Relaxed structures from a DFT study of these cases:
- an O vacancy with added N near the interface of amorphous Al2O3 on amorphous InGaZnO4
- an O vacancy near the interface of amorphous Al2O3 on amorphous InGaZnO4

They can include metastable forms and reference structures, such as a clean host or a free molecule. Learned potentials proposed many of the starting structures, and made any amorphous part.

A periodic cell (Al52Ga20In20NO157Zn20, charge +2, net moment 1 μB), relaxed in r2SCAN:
270
Lattice="11 0 0 0 11 0 0 0 25.6374" pbc="T T T"
O 7.617 9.479 0.232
Ga 8.355 3.757 0.317
O 0.331 9.919 0.254
In 2.63 3.948 0.501
Zn 7.023 0.259 0.719
Zn 3.615 0.531 0.696
O 5.75 7.18 0.683
Ga 5.743 5.292 1.091
O 9.019 5.336 1.103
In 3.626 7.503 1.102
In 9.456 9.098 1.053
O 5.901 3.23 1.19
In 10.995 6.148 1.187
O 1.441 7.72 1.17
O 3.889 5.372 1.364
O 9.143 2.666 1.609
Zn 0.043 2.905 1.641
O 3.382 9.813 1.624
O 3.141 2.2 1.652
O 0.466 0.98 1.753
Zn 1.504 9.649 1.857
O 0.978 4.481 2.198
O 5.852 0.292 2.378
O 8.799 10.638 2.434
Ga 5.81 2.128 2.589
O 9.658 7.566 2.552
O 6.424 5.558 2.891
Zn 8.471 5.844 2.94
Ga 10.373 0.333 3.062
O 4.312 7.694 3.124
Ga 2.854 2.027 3.436
Zn 8.856 2.908 3.488
O 0.401 9.752 3.494
In 4.295 9.887 3.513
O 7.176 2.114 3.84
O 1.027 6.72 3.755
O 4.599 2.706 3.904
Zn 4.971 4.718 3.947
Ga 1.358 4.876 3.985
Ga 10.732 8.018 3.991
In 7.367 10.933 4.111
O 2.951 0.384 4.203
O 9.361 4.57 4.258
Zn 2.847 7.145 4.253
In 6.036 7.324 4.322
O 1.666 3.013 4.383
O 10.124 1.495 4.472
O 6.03 9.391 4.508
O 3.212 5.22 4.616
O 7.943 6.934 5
Zn 1.607 10.225 5.006
O 2.944 8.846 5.138
O 8.766 10.073 5.44
Ga 5.69 2.447 5.503
O 6.137 4.253 5.549
Zn 0.117 2.969 5.629
O 10.683 8.186 5.807
O 6.525 0.901 5.924
O 0.847 4.888 5.909
In 8.234 5.013 5.92
O 5.104 6.822 6.197
In 9.761 0.567 6.426
In 2.79 4.064 6.408
O 4.127 2.372 6.648
In 8.657 8.274 6.59
Zn 0.266 6.517 6.686
O 0.815 10.771 6.705
In 3.838 8.26 6.93
O 9.707 2.648 7.011
Zn 2.711 0.9 7.083
O 1.497 2.533 7.185
O 9.393 6.303 7.318
Zn 5.638 5.359 7.395
O 4.124 10.36 7.354
O 1.721 7.622 7.581
In 6.262 10.816 7.629
Ga 0.738 9.221 7.748
O 7.394 4.475 7.791
O 7.006 8.843 7.789
O 8.35 0.449 8.041
O 3.969 4.539 8.164
In 8.026 2.572 8.427
O 10.037 9.021 8.509
Ga 4.316 2.635 8.609
O 6.018 1.863 8.671
In 0.199 3.055 8.737
Zn 8.585 5.563 8.943
O 4.161 8.237 9.029
O 3.247 1.081 9.108
O 1.848 9.695 9.267
Ga 3.793 10.122 9.27
O 10.861 1.161 9.53
O 5.889 6.011 9.504
O 9.402 3.868 9.575
Zn 2.118 7.613 9.567
In 6.264 8.124 9.598
In 9.288 10.906 9.813
O 5.623 10.327 9.926
Zn 1.542 0.471 9.996
O 1.557 3.893 10.066
Ga 4.349 5.189 10.149
O 8.229 7.08 10.129
Ga 9.885 7.912 10.085
O 0.352 6.897 10.34
O 4.327 3.324 10.422
Zn 6.121 1.296 10.548
O 8.083 1.543 10.522
O 2.995 6.385 10.769
O 9.723 9.423 11.152
Ga 2.694 2.962 11.266
Zn 6.955 5.962 11.433
In 9.042 3.063 11.55
In 1.042 5.327 11.593
O 3.404 9.285 11.56
O 2.045 1.296 11.653
O 5.995 8.126 11.915
O 5.082 5.651 12.011
Ga 4.21 7.346 11.953
Zn 5.058 10.24 12.066
O 5.256 1.181 12.206
O 10.825 3.561 12.337
O 8.017 4.69 12.328
O 2.592 4.128 12.679
Ga 9.923 9.407 13.009
Ga 1.037 1.035 13.119
Ga 2.307 9.127 13.063
O 10.313 0.253 13.156
O 0.548 8.467 13.42
O 7.915 2.22 13.515
Zn 4.271 4.592 13.479
O 3.331 7.632 13.534
O 0.391 5.719 13.598
O 8.562 8.362 13.576
Ga 6.062 1.842 13.685
Ga 6.776 8.444 13.718
O 5.937 10.08 13.857
O 5.898 3.668 14.03
Al 7.705 4.107 13.975
O 1.966 10.696 13.951
Al 0.095 4.025 14.083
O 0.771 2.322 14.361
Al 0.591 7.107 14.641
In 9.532 1.481 14.73
O 9.426 3.737 14.856
O 7.496 5.612 14.976
O 5.797 7.641 15.22
O 5.205 1.275 15.284
O 4.183 5.714 15.286
Al 3.762 7.558 15.335
O 3.575 9.456 15.329
Al 5.082 10.479 15.331
O 8.385 10.857 15.35
O 2.04 6.852 15.606
Al 2.095 10.399 15.739
O 3.113 3.404 15.762
Al 5.878 5.694 15.843
O 10.301 7.304 15.808
O 0.742 4.28 15.905
Al 2.502 5.099 16.015
Al 8.72 6.478 16.011
Al 1.453 2.524 16.1
O 2.314 1.007 16.329
Al 4.64 2.692 16.34
O 0.567 9.661 16.371
O 8.22 8.134 16.454
O 10.634 1.923 16.586
Al 9.841 3.564 16.727
O 5.815 4.032 16.701
Al 9.815 8.984 16.657
N 8.759 10.652 16.657
O 5.621 9.766 16.851
Al 6.556 8.211 16.951
O 8.907 5.079 17.142
O 8.113 2.638 17.169
O 3.985 7.656 17.304
O 6.594 6.365 17.387
Al 7.318 4.182 17.617
O 2.824 10.173 17.736
O 2.523 5.241 17.791
Al 8.053 1.005 17.854
O 4.383 1.917 17.9
Al 4.278 9.28 17.917
O 1.619 2.625 18.07
Al 1.115 9.604 18.114
Al 2.716 1.087 18.182
Al 2.786 6.869 18.366
O 10.36 3.531 18.519
O 10.221 9.089 18.53
O 1.419 7.952 18.583
O 6.587 0.486 18.662
Al 10.962 1.815 18.695
Al 1.238 4.324 18.694
O 6.772 8.471 18.739
O 0.941 0.217 18.848
O 0.167 5.735 18.905
O 9.414 0.884 18.96
Al 7.232 6.744 19.118
O 7.533 4.68 19.308
Al 9.494 5.033 19.259
O 8.986 6.814 19.302
Al 10.754 7.406 19.308
Al 5.218 1.492 19.459
O 4.612 9.326 19.68
Al 9.557 10.311 19.728
Al 6.455 9.931 19.83
O 3.431 0.9 19.891
O 3.523 6.721 19.959
O 1.962 4.255 20.367
O 6.016 6.354 20.359
O 0.557 1.93 20.471
O 6.055 2.783 20.46
O 8.07 10.113 20.546
Al 1.054 0.207 20.759
Al 6.208 4.598 20.81
Al 4.919 7.74 20.78
O 5.646 0.333 20.885
O 2.148 9.767 20.862
O 9.827 4.71 20.977
O 0.162 7.476 21.023
Al 3.84 10.485 20.971
Al 3.023 5.484 21.107
O 10.55 10.328 21.115
Al 1.387 3.012 21.515
O 6.264 8.753 21.495
O 4.446 4.564 21.659
Al 6.661 1.642 21.84
Al 1.73 8.179 21.803
Al 0.116 5.782 21.86
O 3.67 8.219 22.031
O 1.882 6.288 22.183
Al 7.651 9.588 22.184
O 8.327 2.328 22.269
O 7.245 4.843 22.317
Al 8.922 4.178 22.418
O 2.768 2.452 22.525
O 1.066 0.474 22.565
O 0.518 3.994 22.659
O 3.939 10.932 22.779
Al 4.215 3.365 22.943
Al 10.678 10.235 22.915
O 7.045 0.087 23.029
O 9.131 9.073 23.029
O 5.677 2.389 23.146
O 9.846 5.935 23.128
Al 2.541 0.852 23.336
O 0.84 8.857 23.302
O 5.079 6.424 23.623
Al 6.637 5.753 23.725
Al 4.198 7.894 23.663
Al 9.333 7.455 23.799
Al 5.413 10.819 23.778
Al 8.765 1.716 23.894
O 10.063 0.531 24.21
O 9.377 3.537 24.218
O 7.631 7.163 24.214
O 5.408 9.112 24.275
Al 0.16 3.949 24.351
O 4.127 3.479 24.707
O 2.884 8.033 24.797
O 2.212 0.529 24.993
Al 5.777 2.638 25.041
Al 1.104 8.391 25.041
O 6.755 4.604 25.113
O 7.564 1.951 25.201
O 1.052 5.163 25.239
Al 6.606 8.214 25.227
O 5.262 0.807 25.259
O 10.327 7.664 25.257
O 0.657 2.587 25.355
Al 0.507 0.752 25.518

A periodic cell (Al52Ga20In20NO157Zn20, charge +2, net moment 1 μB), relaxed in r2SCAN:
270
Lattice="11 0 0 0 11 0 0 0 25.6374" pbc="T T T"
O 7.613 9.48 0.234
Ga 8.35 3.755 0.318
O 0.326 9.92 0.258
In 2.627 3.947 0.504
Zn 7.016 0.258 0.716
Zn 3.61 0.529 0.694
O 5.746 7.181 0.684
Ga 5.74 5.293 1.091
O 9.017 5.334 1.101
In 3.622 7.503 1.102
In 9.451 9.097 1.055
O 5.901 3.229 1.193
In 10.993 6.148 1.185
O 1.437 7.72 1.171
O 3.886 5.372 1.367
O 9.137 2.664 1.612
Zn 0.037 2.905 1.643
O 3.38 9.813 1.625
O 3.142 2.198 1.653
O 0.463 0.982 1.755
Zn 1.502 9.648 1.858
O 0.975 4.48 2.2
O 5.853 0.289 2.381
O 8.799 10.634 2.441
Ga 5.809 2.125 2.591
O 9.658 7.564 2.554
O 6.423 5.558 2.892
Zn 8.471 5.841 2.938
Ga 10.373 0.33 3.064
O 4.311 7.692 3.125
Ga 2.856 2.023 3.436
Zn 8.853 2.903 3.49
O 0.403 9.752 3.497
In 4.295 9.884 3.514
O 7.172 2.111 3.848
O 1.029 6.718 3.761
O 4.599 2.703 3.908
Zn 4.971 4.714 3.947
Ga 1.359 4.874 3.986
Ga 10.734 8.017 3.992
In 7.365 10.928 4.115
O 2.953 0.382 4.208
O 9.361 4.568 4.256
Zn 2.849 7.144 4.258
In 6.036 7.322 4.323
O 1.669 3.011 4.383
O 10.123 1.493 4.473
O 6.028 9.389 4.512
O 3.215 5.218 4.618
O 7.943 6.934 5.004
Zn 1.609 10.224 5.01
O 2.946 8.845 5.143
O 8.766 10.067 5.442
Ga 5.698 2.441 5.503
Zn 0.122 2.96 5.629
O 6.139 4.251 5.551
O 10.687 8.184 5.809
O 6.532 0.897 5.937
O 0.85 4.881 5.912
In 8.237 5.013 5.917
O 5.105 6.821 6.2
In 9.759 0.561 6.424
In 2.795 4.058 6.406
In 8.66 8.27 6.593
O 4.138 2.372 6.653
Zn 0.273 6.513 6.682
O 0.812 10.769 6.707
In 3.843 8.26 6.936
O 9.716 2.641 7.016
Zn 2.724 0.895 7.088
O 1.507 2.524 7.184
O 9.4 6.298 7.317
Zn 5.643 5.351 7.386
O 4.122 10.356 7.363
O 1.727 7.618 7.58
In 6.265 10.81 7.642
Ga 0.737 9.214 7.743
O 7.401 4.472 7.79
O 7.013 8.833 7.798
O 8.358 0.446 8.049
O 3.973 4.541 8.167
In 8.031 2.568 8.428
O 10.037 9.009 8.505
Ga 4.324 2.636 8.613
O 6.026 1.869 8.68
In 0.209 3.05 8.733
Zn 8.601 5.554 8.937
O 4.167 8.231 9.038
O 3.255 1.084 9.114
O 1.846 9.694 9.264
Ga 3.795 10.116 9.286
O 5.899 6.002 9.509
O 10.864 1.173 9.563
O 9.41 3.858 9.576
Zn 2.116 7.612 9.565
In 6.273 8.119 9.611
In 9.297 10.901 9.817
O 5.638 10.33 9.904
Zn 1.549 0.471 9.997
O 1.565 3.894 10.062
Ga 4.344 5.195 10.139
O 8.231 7.056 10.142
Ga 9.884 7.899 10.082
O 0.354 6.886 10.33
O 4.338 3.333 10.428
O 8.085 1.529 10.538
Zn 6.122 1.287 10.553
O 3 6.388 10.772
O 9.723 9.409 11.142
Ga 2.703 2.965 11.263
Zn 6.968 5.877 11.392
In 9.078 3.029 11.544
O 3.399 9.313 11.55
In 1.049 5.327 11.591
O 2.066 1.298 11.652
Ga 4.212 7.36 11.948
O 5.96 8.203 11.921
O 5.103 5.679 12.013
Zn 5.089 10.216 12.081
O 5.261 1.155 12.211
O 10.844 3.552 12.34
O 8.012 4.62 12.326
O 2.6 4.134 12.674
Ga 9.926 9.411 13
O 10.311 0.27 13.084
Ga 1.039 1.041 13.102
Ga 2.303 9.146 13.052
O 0.549 8.473 13.403
Zn 4.281 4.599 13.467
O 3.328 7.652 13.525
O 8.552 8.358 13.533
O 7.904 2.165 13.609
O 0.386 5.723 13.586
Ga 6.045 1.822 13.699
Ga 6.775 8.447 13.725
O 5.983 10.105 13.909
O 5.891 3.653 14.01
Al 7.703 4.076 13.99
O 1.95 10.703 13.955
Al 0.095 4.031 14.087
O 0.757 2.311 14.365
Al 0.588 7.115 14.625
In 9.579 1.466 14.726
O 9.428 3.741 14.853
O 7.488 5.603 14.967
O 5.788 7.638 15.22
O 5.196 1.274 15.306
O 4.173 5.718 15.27
Al 3.751 7.563 15.329
O 3.565 9.461 15.329
Al 5.066 10.479 15.35
O 8.901 10.598 15.402
O 2.033 6.858 15.595
Al 2.081 10.404 15.745
O 3.107 3.406 15.761
Al 5.867 5.703 15.829
O 10.29 7.324 15.774
O 0.747 4.288 15.89
Al 2.496 5.103 16.006
Al 8.722 6.486 15.988
Al 1.447 2.533 16.105
O 2.304 1.013 16.332
Al 4.627 2.699 16.35
O 8.204 8.131 16.439
O 0.557 9.672 16.379
O 10.621 1.937 16.595
Al 9.788 9.023 16.607
Al 9.813 3.569 16.731
O 5.799 4.042 16.689
N 8.735 10.655 16.77
O 5.61 9.763 16.862
Al 6.549 8.208 16.958
O 8.908 5.103 17.134
O 8.093 2.681 17.17
O 3.982 7.654 17.3
O 6.589 6.35 17.391
Al 7.298 4.241 17.607
O 2.813 10.177 17.738
O 2.516 5.244 17.785
Al 8.023 1.061 17.869
O 4.366 1.929 17.911
Al 4.262 9.277 17.922
O 1.608 2.633 18.071
Al 1.097 9.601 18.118
Al 2.702 1.089 18.186
Al 2.786 6.867 18.367
O 10.348 3.542 18.519
O 10.234 9.081 18.537
O 1.428 7.952 18.588
O 6.569 0.502 18.665
Al 10.949 1.824 18.696
Al 1.233 4.331 18.695
O 6.763 8.467 18.741
O 0.927 0.223 18.846
O 0.164 5.742 18.908
O 9.394 0.903 18.964
Al 7.232 6.747 19.13
O 7.528 4.692 19.31
Al 9.491 5.041 19.265
O 8.983 6.819 19.316
Al 10.752 7.415 19.307
Al 5.2 1.5 19.468
O 4.604 9.328 19.682
Al 9.55 10.313 19.71
Al 6.445 9.937 19.827
O 3.417 0.901 19.897
O 3.525 6.718 19.96
O 1.96 4.259 20.367
O 6.013 6.359 20.368
O 0.549 1.937 20.47
O 6.049 2.788 20.465
O 8.063 10.116 20.534
Al 1.043 0.212 20.756
Al 6.204 4.602 20.815
Al 4.915 7.743 20.783
O 5.636 0.338 20.888
O 2.136 9.77 20.863
O 9.824 4.711 20.98
O 0.158 7.478 21.026
Al 3.829 10.484 20.975
Al 3.02 5.486 21.11
O 10.535 10.34 21.11
Al 1.383 3.016 21.515
O 6.259 8.759 21.494
O 4.441 4.566 21.665
Al 6.656 1.645 21.841
Al 1.723 8.183 21.803
Al 0.113 5.786 21.862
O 3.665 8.225 22.031
O 1.88 6.292 22.185
Al 7.649 9.594 22.175
O 8.322 2.331 22.27
O 7.242 4.845 22.321
Al 8.918 4.181 22.42
O 2.763 2.453 22.526
O 1.058 0.479 22.562
O 0.517 3.998 22.661
O 3.932 10.933 22.781
Al 4.21 3.366 22.947
Al 10.671 10.239 22.909
O 7.043 0.09 23.027
O 9.126 9.074 23.024
O 5.672 2.389 23.148
O 9.842 5.937 23.13
Al 2.533 0.853 23.336
O 0.833 8.863 23.302
O 5.075 6.43 23.624
Al 6.632 5.756 23.727
Al 4.193 7.899 23.663
Al 9.328 7.458 23.798
Al 5.41 10.822 23.776
Al 8.761 1.716 23.893
O 10.058 0.531 24.211
O 9.374 3.537 24.218
O 7.627 7.165 24.216
O 5.403 9.116 24.276
Al 0.157 3.95 24.352
O 4.123 3.479 24.71
O 2.878 8.036 24.798
O 2.206 0.529 24.992
Al 5.773 2.639 25.043
Al 1.099 8.394 25.041
O 6.749 4.605 25.114
O 7.56 1.952 25.201
O 1.051 5.162 25.24
Al 6.601 8.216 25.227
O 5.259 0.807 25.26
O 10.323 7.667 25.257
O 0.652 2.587 25.358
Al 0.501 0.753 25.52

A periodic cell (Al52Ga20In20NO157Zn20, net moment 1 μB), relaxed in r2SCAN:
270
Lattice="11 0 0 0 11 0 0 0 25.6374" pbc="T T T"
O 7.603 9.483 0.24
Ga 8.297 3.736 0.326
O 0.298 9.92 0.252
In 2.58 3.937 0.499
Zn 6.935 0.248 0.664
Zn 3.6 0.519 0.685
O 5.722 7.173 0.653
Ga 5.706 5.289 1.093
O 8.986 5.311 1.085
In 3.592 7.5 1.087
O 1.405 7.713 1.132
In 9.435 9.092 1.093
O 5.896 3.22 1.187
In 10.965 6.135 1.164
O 3.851 5.375 1.318
O 3.112 2.191 1.619
O 9.069 2.638 1.62
O 3.377 9.771 1.564
Zn 10.969 2.877 1.653
O 0.418 0.964 1.763
Zn 1.505 9.638 1.843
O 0.935 4.446 2.165
O 5.772 0.276 2.272
O 9.673 7.508 2.536
Ga 5.824 2.081 2.575
O 8.839 10.549 2.558
O 6.412 5.535 2.878
Zn 8.465 5.775 2.949
Ga 10.416 0.286 3.144
O 4.35 7.683 3.09
Ga 2.874 1.99 3.411
In 4.359 9.867 3.442
Zn 8.855 2.808 3.534
O 0.442 9.694 3.492
O 1.107 6.685 3.677
O 7.164 2 3.849
O 4.617 2.651 3.884
Ga 1.356 4.836 3.949
Zn 5.014 4.663 3.996
Ga 10.786 7.938 3.958
O 2.948 0.311 4.09
O 9.324 4.507 4.244
O 1.657 2.959 4.337
Zn 2.921 7.092 4.273
In 6.078 7.309 4.308
In 7.502 10.9 4.283
O 6.115 9.38 4.418
O 10.093 1.433 4.533
O 3.217 5.153 4.551
O 7.963 6.881 5.026
Zn 1.666 10.153 5.001
O 3.026 8.808 5.123
Ga 5.705 2.352 5.516
O 6.168 4.161 5.547
Zn 0.085 2.859 5.612
O 8.851 10.088 5.675
O 0.814 4.826 5.839
O 10.704 8.061 5.75
O 6.603 0.859 6.029
In 8.267 4.954 5.957
O 5.088 6.761 6.118
In 2.759 3.96 6.316
O 4.095 2.248 6.543
In 8.727 8.202 6.649
Zn 0.298 6.45 6.699
O 0.916 10.676 6.711
In 9.854 0.476 6.822
In 3.925 8.248 6.93
Zn 2.721 0.83 7.09
O 1.451 2.469 7.137
O 9.674 2.596 7.056
Zn 5.604 5.299 7.377
O 9.431 6.208 7.367
O 4.151 10.33 7.383
O 1.793 7.548 7.565
O 7.413 4.412 7.795
O 6.991 8.756 7.774
Ga 0.842 9.151 7.792
In 6.329 10.793 7.773
O 3.916 4.439 8.002
O 8.37 0.374 8.377
O 10.12 8.861 8.397
In 8.013 2.537 8.522
Ga 4.301 2.658 8.512
O 5.987 1.896 8.629
In 0.21 3.049 8.728
Zn 8.54 5.478 9.005
O 4.17 8.212 9.033
O 3.243 1.14 9.077
O 10.867 1.016 9.233
O 5.867 5.963 9.299
O 1.885 9.679 9.298
Ga 3.805 10.092 9.307
Zn 2.24 7.482 9.538
O 9.447 3.808 9.646
In 6.291 8.01 9.576
Zn 1.552 0.5 9.933
O 5.596 10.422 9.882
O 1.585 3.906 10.024
Ga 9.946 7.877 9.976
O 8.303 7.003 10.184
In 9.319 0.188 10.355
O 4.441 3.334 10.406
Ga 4.631 5.197 10.38
O 0.447 6.908 10.36
Zn 5.932 1.423 10.551
O 7.888 1.732 10.641
O 3.14 6.334 10.824
Ga 2.759 2.992 11.173
O 9.717 9.318 11.157
O 2.082 1.349 11.576
In 1.121 5.335 11.629
O 3.412 9.351 11.565
In 9.134 3.032 11.681
O 5.933 8.265 11.678
Zn 7.374 6.349 11.981
Ga 4.262 7.431 11.953
Zn 5.263 10.124 12.038
O 5.323 5.778 12.104
O 10.083 0.991 12.289
O 5.259 1.054 12.282
O 10.952 3.636 12.34
O 8.028 4.593 12.464
O 2.714 4.138 12.609
Ga 0.826 1.236 12.871
Ga 9.79 8.858 12.93
Ga 2.23 9.163 12.974
O 8.279 7.725 13.18
O 0.551 8.276 13.303
Zn 4.34 4.645 13.448
O 3.293 7.659 13.503
O 0.417 5.673 13.648
Ga 6.013 1.797 13.739
O 7.849 2.102 13.828
O 1.575 10.718 13.767
O 6.073 10.025 14.033
O 5.848 3.618 14.093
Al 0.003 4.004 14.121
Al 7.68 4.022 14.098
Ga 7.001 8.471 14.237
O 9.465 9.964 14.312
O 0.572 2.231 14.384
Al 0.548 7.069 14.652
In 9.426 1.094 14.811
O 9.367 3.811 14.902
O 7.372 5.595 15.022
O 3.418 9.55 15.204
O 5.112 1.264 15.314
O 4.085 5.709 15.264
Al 3.661 7.578 15.299
O 5.623 7.617 15.307
Al 4.966 10.489 15.338
Al 1.903 10.491 15.529
O 1.968 6.877 15.645
O 10.115 7.396 15.646
O 3.044 3.391 15.742
O 0.712 4.277 15.893
Al 5.764 5.726 15.87
Al 2.441 5.082 15.993
Al 8.598 6.505 16.009
O 7.951 8.309 16.026
Al 9.657 9.297 15.998
Al 1.361 2.52 16.092
O 2.23 1.006 16.275
Al 4.571 2.719 16.333
O 0.466 9.726 16.277
N 8.71 10.923 16.53
O 10.584 1.95 16.651
Al 9.727 3.554 16.716
O 5.704 4.104 16.772
O 5.463 9.782 16.87
Al 6.419 8.252 16.98
O 8.025 2.738 17.219
O 8.871 5.143 17.163
O 3.916 7.68 17.298
O 6.645 6.43 17.374
Al 7.246 4.272 17.637
Al 7.976 1.063 17.818
O 2.476 5.247 17.773
O 2.714 10.209 17.756
O 4.304 1.931 17.883
Al 4.127 9.306 17.937
Al 0.949 9.642 18.028
O 1.579 2.644 18.058
Al 2.632 1.078 18.153
Al 2.69 6.887 18.335
O 10.323 3.59 18.509
O 1.363 8.002 18.515
O 6.513 0.521 18.636
O 10.199 9.161 18.59
Al 10.893 1.849 18.653
Al 1.173 4.344 18.668
O 6.78 8.524 18.71
O 0.859 0.257 18.824
O 0.14 5.8 18.89
O 9.324 0.955 18.955
Al 7.209 6.796 19.146
Al 9.473 5.095 19.224
O 7.473 4.758 19.324
O 8.951 6.868 19.291
Al 10.706 7.499 19.266
Al 5.145 1.526 19.435
O 4.568 9.346 19.673
Al 9.504 10.365 19.697
Al 6.406 9.986 19.798
O 3.365 0.927 19.88
O 3.446 6.758 19.935
O 5.948 6.404 20.339
O 6.002 2.82 20.431
O 1.9 4.283 20.352
O 0.497 1.963 20.451
O 8.011 10.165 20.525
Al 0.987 0.237 20.73
Al 6.158 4.638 20.794
Al 4.853 7.777 20.77
O 5.587 0.371 20.865
O 9.779 4.755 20.948
O 2.09 9.798 20.863
O 0.126 7.512 20.997
Al 3.775 10.52 20.952
Al 2.962 5.512 21.081
O 10.468 10.402 21.121
Al 1.331 3.034 21.496
O 6.217 8.781 21.477
O 4.391 4.596 21.634
Al 6.615 1.677 21.81
Al 0.065 5.821 21.826
Al 1.676 8.209 21.787
O 3.618 8.239 22.025
O 8.284 2.356 22.246
O 1.829 6.307 22.173
Al 7.61 9.618 22.152
O 7.205 4.875 22.297
Al 8.89 4.211 22.396
O 1.024 0.509 22.549
O 2.718 2.486 22.515
O 0.444 4 22.642
O 3.887 10.954 22.759
Al 4.168 3.399 22.927
Al 10.631 10.27 22.9
O 6.997 0.112 23.001
O 9.077 9.092 23.011
O 5.639 2.435 23.114
O 9.797 5.966 23.099
Al 2.494 0.88 23.327
O 0.787 8.883 23.29
O 5.041 6.437 23.59
Al 6.597 5.765 23.72
Al 4.162 7.906 23.65
Al 5.368 10.828 23.738
Al 9.29 7.481 23.787
Al 8.728 1.738 23.87
O 10.017 0.545 24.2
O 9.328 3.552 24.204
O 7.592 7.172 24.206
Al 0.112 3.94 24.341
O 5.379 9.126 24.262
O 4.083 3.492 24.692
O 2.843 8.04 24.771
O 2.173 0.542 24.984
Al 5.737 2.662 25.018
Al 1.062 8.399 25.026
O 6.702 4.6 25.093
O 5.212 0.829 25.2
O 7.52 1.955 25.172
O 1.015 5.156 25.211
O 10.281 7.676 25.246
Al 6.579 8.228 25.223
O 0.594 2.581 25.356
Al 0.468 0.749 25.527
